Relaxed structures: amorphous Ta59Al21Si14Ti6 oxide

A learned potential made each cell by melting and quenching, and DFT then relaxed it at 0 K.

A cell of the glass, with its volume free (Al7O70Si4Ta19Ti2), relaxed in r2SCAN+rVV10:
102
Lattice="11.137 0 0 0 11.137 0 0 0 11.137" pbc="T T T"
O 6.134 10.861 0.034
O 0.273 5.351 0.146
Ta 5.907 8.864 0.162
O 7.782 8.669 0.332
O 10.285 0.029 0.453
Ta 1.112 1.041 0.536
O 10.708 2.398 0.515
Ta 5.824 5.619 0.476
O 1.832 2.979 0.74
O 3.024 0.926 0.821
O 4.298 4.685 0.856
Ti 9.121 1.404 0.957
Al 0.357 3.896 1.042
Ta 3.828 2.721 1.12
O 2.403 7.148 1.242
O 5.577 2.02 1.541
O 5.591 7.331 1.5
O 7.166 5.177 1.656
O 9.83 8.925 1.876
O 8.04 0.155 1.959
Ta 6.229 0.315 1.974
O 5.562 9.582 2.069
O 0.964 0.078 2.235
O 9.042 2.378 2.523
O 10.984 4.139 2.683
O 3.462 3.235 2.911
O 0.35 7.102 2.911
Al 2.15 7.176 3.01
Al 7.658 5.483 3.284
O 9.25 6.199 3.376
Ta 5.393 7.909 3.401
O 3.856 6.99 3.528
O 2.096 8.919 3.477
Ta 9.868 8.181 3.57
O 5.701 0.529 3.785
Ta 1.391 10.527 3.921
O 3.159 0.153 4.008
O 1.921 5.48 3.95
Ta 11.088 5.46 4.042
O 6.51 6.576 4.039
Ti 9.852 2.622 4.119
O 8.123 8.652 4.123
O 0.264 1.66 4.166
O 7.485 3.978 4.177
Al 3.17 4.208 4.339
O 4.941 9.319 4.617
O 10.884 9.511 4.595
Si 4.589 10.904 4.677
O 10.445 4.103 5.198
O 4.694 4.431 5.235
O 10.625 7.038 5.265
O 9.021 1.664 5.44
Al 1.181 1.895 5.615
O 2.265 3.265 5.58
Ta 6.413 3.85 5.69
Al 7.724 9.116 5.78
O 7.299 10.757 5.803
O 1.426 0.157 5.915
O 6.517 2.042 5.993
O 4.525 0.248 6.202
Si 7.793 1.033 6.278
O 6.442 8.231 6.57
O 7.783 4.689 6.712
Ta 10.893 8.322 6.713
O 1.688 8.376 6.712
O 2.133 5.619 6.785
O 9.119 8.896 6.754
O 0.932 2.122 7.376
Ta 2.099 3.95 7.56
Si 4.276 0.642 7.716
Al 2.441 7.137 7.655
O 3.727 2.226 7.826
O 8.092 1.033 7.892
O 10.779 6.897 7.894
O 4.133 7.411 7.931
Ta 1.241 0.218 7.972
O 5.945 3.674 8.024
O 0.047 9.991 7.966
O 3.049 10.831 8.232
Ta 5.886 7.837 8.265
O 7.351 6.586 8.473
O 5.581 0.69 8.62
Ta 7.617 4.797 8.619
O 0.762 4.446 8.732
O 3.534 4.487 8.697
Si 4.596 3.254 8.868
O 6.276 9.408 9.234
O 9.339 4.817 9.365
O 1.785 7.063 9.39
Ta 7.299 0.232 9.462
Ta 10.901 5.92 9.584
O 8.765 10.191 9.719
O 1.122 0.806 9.791
O 6.605 4.601 10.221
O 4.49 2.689 10.342
O 5.669 7.116 10.263
O 10.133 7.568 10.35
O 7.953 1.567 10.645
O 3.888 9.041 10.832
Ta 2.239 8.187 10.9
Ta 9.715 9.237 11.12
O 0.794 9.343 11.07

A cell of the glass, with its volume free (Al6O68Si5Ta18Ti2), relaxed in r2SCAN+rVV10:
99
Lattice="11.0165 0 0 0 11.0165 0 0 0 11.0165" pbc="T T T"
Ta 6.619 6.787 0.108
O 4.174 10.621 0.216
O 6.515 10.614 0.389
O 5.27 8.305 0.634
O 2.084 6.836 0.71
O 5.284 5.693 0.839
Ta 6.961 1.422 0.941
O 6.199 3.144 1.226
O 10.635 3.714 1.286
Al 2.096 8.509 1.276
O 7.803 6.955 1.499
O 3.336 3.904 1.591
Ta 9.793 8.197 1.573
O 8.611 1.565 1.726
O 9.266 9.954 1.674
O 2.46 0.61 1.846
O 0.523 8.567 2.028
Ta 5.09 9.963 1.966
Ta 5.079 4.308 2.191
O 10.001 6.233 2.164
O 3.392 9.084 2.33
O 5.831 0.827 2.423
Si 10.571 4.743 2.535
O 6.649 9.111 2.594
Al 9.358 0.329 2.709
Al 2.457 4.101 3.113
O 0.965 4.903 3.218
O 6.564 5.282 3.152
O 10.944 0.717 3.277
Ta 1.724 0.786 3.541
O 9.29 4.416 3.539
Ta 8.221 6.004 3.46
O 8.825 8.031 3.493
O 4.811 2.861 3.574
O 3.776 5.216 3.646
O 2.159 2.516 3.835
Si 7.727 9.244 3.794
O 4.805 10.47 3.901
O 8.367 10.703 3.995
Ta 5.459 1.365 4.464
O 4.044 7.641 4.646
O 6.998 2.367 4.828
Al 3.793 9.311 4.771
O 2.389 10.46 4.781
Si 4.078 6.099 4.989
O 6.877 8.767 5.064
O 7.94 6.202 5.317
O 5.427 5.548 5.677
O 4.102 1.305 5.877
O 9.586 1.656 5.917
O 1.06 3.786 5.918
O 6.634 0.204 5.962
O 2.875 5.733 5.992
Al 7.863 1.492 6.055
O 1.283 1.21 6.419
O 4.433 9.752 6.427
Si 6.75 6.06 6.455
Ta 2.783 0.193 6.801
Ta 10.859 2.628 6.844
Si 2.061 4.668 6.824
Ta 6.376 9.402 6.761
O 2.015 9.427 7.058
O 6.359 7.471 7.17
O 9.829 4.258 7.341
O 7.211 4.873 7.481
O 8.154 9.588 7.477
O 3.007 3.614 7.687
O 7.649 2.008 7.759
O 1.165 5.496 7.868
O 9.506 7.282 8.113
Ti 10.39 5.735 8.27
O 6.013 10.584 8.587
O 0.136 2.371 8.65
O 10.972 9.732 8.73
O 2.567 0.221 8.791
Al 7.415 0.655 8.917
Ta 1.824 9.163 8.913
Ta 7.36 3.734 9.004
Ta 9.264 9.073 9.023
O 5.455 3.697 9.192
O 3.812 8.808 9.193
O 1.244 7.457 9.264
Ta 3.599 3.775 9.464
O 3.499 5.635 9.684
O 8.647 10.734 9.703
O 6.856 8.213 9.762
O 9.046 3.291 9.933
O 10.748 5.281 10.028
Ta 5.333 9.467 10.05
O 6.934 1.89 10.09
O 7.358 5.346 10.102
Ti 1.745 5.965 10.246
O 1.734 3.975 10.269
O 3.543 2.091 10.438
Ta 10.881 3.247 10.451
O 9.598 8.137 10.719
Ta 2.421 0.657 10.886
O 1.817 9.702 10.886
O 0.768 1.543 10.978

A cell of the glass, with its volume free (Al7O70Si4Ta19Ti2), relaxed in r2SCAN+rVV10:
102
Lattice="10.909 0 0 0 10.909 0 0 0 10.909" pbc="T T T"
O 8.496 1.595 0.161
Ti 8.938 5.201 0.226
Ta 4.849 8.391 0.164
O 1.911 4.316 0.271
O 10.568 6.132 0.277
Si 9.909 0.887 0.439
Al 1.848 2.584 0.445
O 4.846 6.621 0.385
O 8.041 6.979 0.351
Ta 5.773 3.569 0.491
Al 3.455 5.432 0.53
O 5.01 10.578 0.686
O 8.535 9.335 1.035
O 9.631 3.686 1.221
O 3.45 8.734 1.496
O 0.58 8.941 1.552
O 4.435 4.373 1.684
O 6.051 8.578 1.739
O 9.895 0.364 1.971
O 2.496 2.257 2.017
O 6.764 3.265 2.14
O 8.154 5.423 2.174
O 2.996 6.224 2.197
Ta 7.448 7.229 2.25
Al 9.907 9.299 2.181
Ta 1.918 7.92 2.358
Ta 5.245 10.39 2.677
O 9.237 7.701 2.802
Ta 8.818 3.721 2.912
O 5.188 1.411 2.977
O 7.026 10.629 3.058
O 5.842 6.36 3.242
O 0.641 6.656 3.166
Al 8.642 0.333 3.322
O 3.311 10.877 3.348
Ti 3.29 1.894 3.497
Ta 4.085 5.342 3.569
O 8.328 1.997 3.658
Al 6.257 2.707 3.829
O 10.314 4.182 3.94
O 9.528 9.834 3.899
O 2.255 8.599 4.031
O 4.526 3.54 4.088
O 7.339 8.105 4.186
O 4.914 9.244 4.326
O 7.479 4.249 4.445
O 2.317 5.038 4.407
O 1.741 2.193 4.49
Al 9.087 8.186 4.612
Ta 0.539 5.612 4.711
O 9.269 6.281 5.038
O 4.259 6.545 5.116
Ta 3.099 9.944 5.177
Ta 5.823 7.595 5.258
O 6.058 1.993 5.445
Si 8.069 5.28 5.569
O 1.314 10.524 5.638
O 3.62 0.843 5.776
O 0.698 7.129 5.921
O 6.869 6.224 6.087
Ta 1.43 1.442 6.169
O 9.396 8.628 6.29
O 10.67 2.139 6.547
O 0.615 4.504 6.504
O 8.688 4.391 6.783
O 3.418 8.981 6.799
Ta 4.963 2.278 6.886
O 5.866 8.648 6.864
O 2.713 2.868 6.955
O 4.979 4.104 7.279
Ta 10.686 7.934 7.428
Si 1.845 4.122 7.514
Ta 9.964 3.55 7.856
Si 4.573 8.483 7.878
O 6.591 2.174 7.955
O 1.452 0.921 8.168
O 4.507 0.876 8.227
O 2.662 5.279 8.219
O 0.859 9.195 8.339
O 0.187 6.332 8.386
O 4.63 6.966 8.36
Al 4.411 5.257 8.478
O 9.197 1.979 8.559
O 0.868 3.68 8.794
O 9.307 8.082 8.881
O 7.565 10.522 9.213
O 4.326 9.36 9.273
Ta 7.557 1.431 9.358
O 9.491 4.507 9.46
Ta 0.945 10.698 9.474
Ta 4.174 0.542 10.021
Ta 0.957 5.596 9.968
O 6.463 8.385 9.981
O 4.505 4.508 10.098
Ta 8.228 8.855 10.16
O 10.053 10.508 10.27
O 3.193 2.039 10.377
O 5.849 1.832 10.483
O 2.463 10.492 10.468
O 7.201 4.376 10.636
O 2.309 6.706 10.569
O 0.45 1.55 10.907

A cell of the glass, with its volume free (Al6O68Si5Ta18Ti2), relaxed in r2SCAN+rVV10:
99
Lattice="10.8683 0 0 0 10.8683 0 0 0 10.8683" pbc="T T T"
Al 4.746 3.233 0.045
O 9.846 5.139 0.014
Ta 0.975 0.571 0.25
Si 5.878 9.45 0.253
O 4.966 8.104 0.363
O 7.297 6.846 0.541
Ta 0.346 4.043 0.805
O 10.83 2.267 0.907
O 0.704 9.687 0.946
Al 3.977 0.873 1.115
Ta 5.266 6.349 1.064
O 2.143 4.378 1.199
O 2.221 1.11 1.489
O 7.742 1.264 1.497
O 6.985 9.539 1.545
Ta 8.84 10.628 1.481
O 4.967 2.333 1.624
O 1.133 6.951 1.709
O 6.144 4.717 1.768
O 9.248 8.605 1.764
Ta 6.899 2.982 1.902
O 3.718 6.279 2.107
Al 7.627 7.829 2.07
O 4.086 10.232 2.105
Ta 0.345 8.468 2.346
O 8.612 3.825 2.47
O 5.971 7.272 2.663
O 0.192 4.676 2.77
Ta 2.159 5.565 2.84
O 9.975 0.084 2.932
O 1.722 9.341 3.42
Si 3.239 10.077 3.432
Si 9.744 4.114 3.595
O 6.662 2.433 3.711
O 3.061 4.149 3.806
O 7.984 7.123 3.826
O 10.471 7.581 3.866
O 3.241 0.689 4.109
O 10.192 2.71 4.256
Al 6.277 6.643 4.268
O 2.143 6.63 4.384
O 5.675 5.028 4.588
O 3.745 9.032 4.591
O 9.429 5.221 4.728
Si 9.337 6.861 4.739
Ti 10.191 1.04 4.832
O 8.382 0.548 4.98
O 5.777 10.586 5.03
Ta 6.704 1.345 5.23
Al 2.266 8.158 5.248
Ta 4.194 4.142 5.292
O 1.063 0.671 5.431
O 4.715 2.33 5.6
O 5.835 7.653 5.576
Ta 2.815 1.291 5.849
O 0.754 8.549 6.062
O 2.38 3.175 6.207
O 9.271 7.443 6.219
Ta 5.121 9.22 6.255
O 9.982 1.562 6.706
O 7.209 2.35 6.723
O 4 5.422 6.665
O 3.293 8.132 6.774
O 3.849 10.789 6.8
O 6.565 9.621 7.332
O 0.081 3.972 7.454
Ta 10.525 8.266 7.554
O 2.509 1.418 7.891
O 9.71 10.089 7.925
Ta 1.609 3.128 8.191
O 5.819 4.073 8.276
O 10.71 6.49 8.343
Ta 9.714 1.154 8.444
Si 2.854 8.244 8.372
O 5.441 1.354 8.471
Ta 4.443 5.484 8.527
Al 7.851 9.748 8.524
O 1.303 8.658 8.57
Ta 6.89 2.579 8.668
O 3.115 4.048 8.692
O 5.848 6.794 8.735
O 8.69 8.113 8.667
O 8.185 5.511 8.837
O 4.026 9.309 8.809
Ta 3.876 0.389 8.944
O 7.859 0.675 8.853
O 8.898 2.952 8.906
Ta 9.965 4.881 8.932
O 3.135 6.803 9.037
O 0.513 1.606 9.268
Ti 7.462 7.053 9.513
O 0.824 4.029 9.78
O 6.943 9.152 9.937
O 2.301 10.773 9.997
O 3.713 1.945 10.329
O 6.544 2.954 10.606
O 4.645 4.998 10.575
O 9.728 0.14 10.747
O 5.047 10.801 10.762

A cell of the glass, with its volume free (Al7O70Si4Ta19Ti2), relaxed in r2SCAN+rVV10:
102
Lattice="11.0634 0 0 0 11.0634 0 0 0 11.0634" pbc="T T T"
Ta 9.192 4.663 0.228
Al 4.709 9.241 0.21
O 8.202 0.318 0.34
Ta 6.232 0.606 0.297
O 10.543 9.709 0.488
Ta 0.697 2.822 0.558
Ta 1.405 9.054 0.673
O 3.249 8.532 0.761
Ti 8.907 9.64 1.022
O 7.552 4.222 1.088
O 2.51 3.085 1.16
O 4.942 4.569 1.153
O 5.977 9.99 1.183
O 5.821 2.033 1.311
O 1.873 10.774 1.468
O 9.996 3.204 1.627
O 9.642 6.057 1.553
O 1.959 5.681 1.793
O 0.829 8.003 2.155
Ta 3.218 4.443 2.297
O 0.641 1.747 2.506
Ta 6.514 3.567 2.546
O 8.994 8.624 2.581
Si 1.78 0.575 2.824
O 7.858 2.175 2.768
O 9.527 11.04 2.831
Ta 9.681 1.833 2.996
O 6.498 5.485 2.997
Al 1.941 6.906 3.118
Ta 10.034 7.05 3.115
O 3.161 1.127 3.385
O 4.798 3.31 3.443
O 3.62 6.272 3.501
O 2.372 3.794 3.853
O 1.171 10.748 4.043
O 0.531 6.303 4.171
Al 9.331 9.89 4.189
Al 3.468 2.525 4.348
O 8.702 6.536 4.265
O 2.433 8.201 4.369
O 10.55 8.623 4.429
O 7.369 3.835 4.537
O 6.032 7.651 4.707
O 7.673 9.9 4.65
O 9.591 2.18 4.829
Ta 6.871 5.867 4.774
Ta 1.126 9.275 5.235
Ta 4.045 6.918 5.295
O 5.16 5.346 5.4
O 10.221 4.649 5.474
Ta 6.075 9.516 5.479
O 5.324 0.251 5.554
O 10.078 10.602 5.775
Ta 8.756 3.628 5.874
O 4.237 8.782 6.008
O 3.381 2.164 6.103
O 2.632 6.052 6.204
Ta 0.479 5.825 6.359
O 7.793 5.356 6.543
O 0.855 7.811 6.546
O 1.499 10.102 6.928
Ta 4.707 1.201 7.051
O 0.933 4.145 7.147
O 6.492 9.266 7.204
O 6.018 2.408 7.349
O 10.108 6.368 7.393
O 4.878 6.826 7.418
O 0.749 1.45 7.499
Ta 10.646 11.009 7.499
O 8.531 3.069 7.617
Al 4.869 8.649 7.921
Ta 1.953 2.85 8.036
O 3.443 4.14 8.024
Al 8.525 6.105 8.043
O 4.376 10.47 8.085
Ta 3.376 5.994 8.3
O 1.472 6.352 8.389
O 3.198 8.176 8.493
Ta 1.283 8.401 8.469
O 10.681 9.388 8.469
O 9.303 0.604 8.619
O 7.471 7.334 8.597
O 3.382 1.442 8.651
Ti 7.14 2.87 8.972
Si 3.389 10.998 9.318
O 6.44 1.247 9.58
O 8.772 5.361 9.636
O 6.094 4.134 9.739
O 2.034 10.199 9.651
O 1.519 2.908 9.78
O 5.545 8.608 9.788
Si 6.953 7.719 10.044
O 4.08 5.824 10.06
O 8.566 2.801 10.237
Al 9.304 1.198 10.253
O 0.953 7.926 10.281
O 4.346 10.944 10.654
Si 5.419 5.216 10.782
O 10.893 1.32 10.932
O 0 4.427 10.922
O 8.029 8.56 10.912
O 6.423 6.484 10.983

A cell of the glass, with its volume free (Al7O70Si5Ta19Ti), relaxed in r2SCAN+rVV10:
102
Lattice="11.0709 0 0 0 11.0709 0 0 0 11.0709" pbc="T T T"
O 8.342 9.173 0.207
Ta 6.103 7.455 0.327
Si 9.189 6.027 0.437
O 3.876 3.521 0.718
O 7.686 6.602 0.8
Si 7.471 10.303 0.937
O 11.049 2.495 1.08
O 6.025 9.522 1.131
O 8.567 2.409 1.315
O 2.952 9.503 1.409
O 1.565 6.683 1.501
O 9.814 5.276 1.702
O 10.644 8.871 1.805
Ta 4.494 10.661 1.788
O 5.09 1.316 1.867
O 5.018 7.377 1.903
Ta 1.378 8.459 1.991
O 2.703 0.884 2.442
Ta 3.587 2.709 2.393
O 7.966 10.84 2.35
Al 9.896 2.246 2.571
O 1.987 3.597 2.647
Al 1.846 5.401 2.755
O 3.523 5.524 3.135
Si 4.795 6.459 3.212
O 0.088 1.235 3.301
Si 10.037 5.245 3.312
O 4.896 9.995 3.546
Si 1.485 0.562 3.564
O 6.063 5.555 3.564
O 1.316 9.999 3.632
O 9.73 3.696 3.737
O 4.703 3.03 3.844
O 0.446 5.568 3.763
O 1.934 7.689 3.788
O 8.62 1.629 3.862
O 9.01 6.324 3.946
O 8.106 8.964 4
Ta 8.071 10.899 4.302
O 4.582 7.508 4.468
Al 5.789 4.163 4.559
O 2.271 0.989 4.939
Al 8.8 2.87 5.147
O 7.414 3.971 5.25
Ta 8.701 7.661 5.234
Ta 5.116 9.085 5.235
Ta 1.363 8.662 5.256
O 10.59 8.203 5.384
O 6.46 10.722 5.418
O 9.529 10.715 5.399
O 3.259 9.63 5.687
O 6.745 8 5.871
O 5.232 4.559 6.229
O 7.81 1.65 6.335
O 0.872 10.296 6.447
O 8.487 6.131 6.518
O 10.06 2.921 6.588
Ta 2.612 0.36 6.715
Al 6.969 4.959 6.734
O 2.236 4.208 6.842
O 1.801 7.76 6.866
O 4.476 0.864 7.016
O 8.72 8.802 6.988
Ta 10.151 10.1 7.226
Ta 6.377 0.688 7.294
O 4.938 8.61 7.271
O 1.548 1.676 7.411
Al 3.88 4.621 7.376
Ta 0.674 3.487 7.518
O 9.644 0.607 7.949
Al 8.728 2.231 7.878
O 8.04 4.026 7.899
O 6.467 6.216 7.938
O 10.807 5.207 7.965
O 3.677 6.233 8.006
Ta 3.311 8.003 8.032
Ta 6.986 8.046 7.968
O 6.815 10.163 8.012
O 2.718 10.173 8.323
Ta 9.059 5.597 8.458
O 7.058 1.744 8.71
O 4.312 3.713 8.813
O 8.558 7.355 8.93
O 10.578 9.295 8.924
O 0.706 3.105 9.326
O 9.328 2.374 9.667
O 6.147 8.296 9.701
O 3.255 8.27 9.875
O 8.983 4.976 10.28
Ta 2.656 10.136 10.296
O 1.617 0.677 10.359
Ti 4.83 4.231 10.419
Ta 11.064 1.686 10.553
O 5.166 6.01 10.701
Ta 7.738 2.208 10.779
O 6.455 3.54 10.787
Ta 10.243 9.116 10.845
O 10.147 7.184 10.93
O 4.229 10.913 10.87
O 10.158 0.043 10.957
O 7.151 0.448 10.999
O 1.12 9.14 11.045
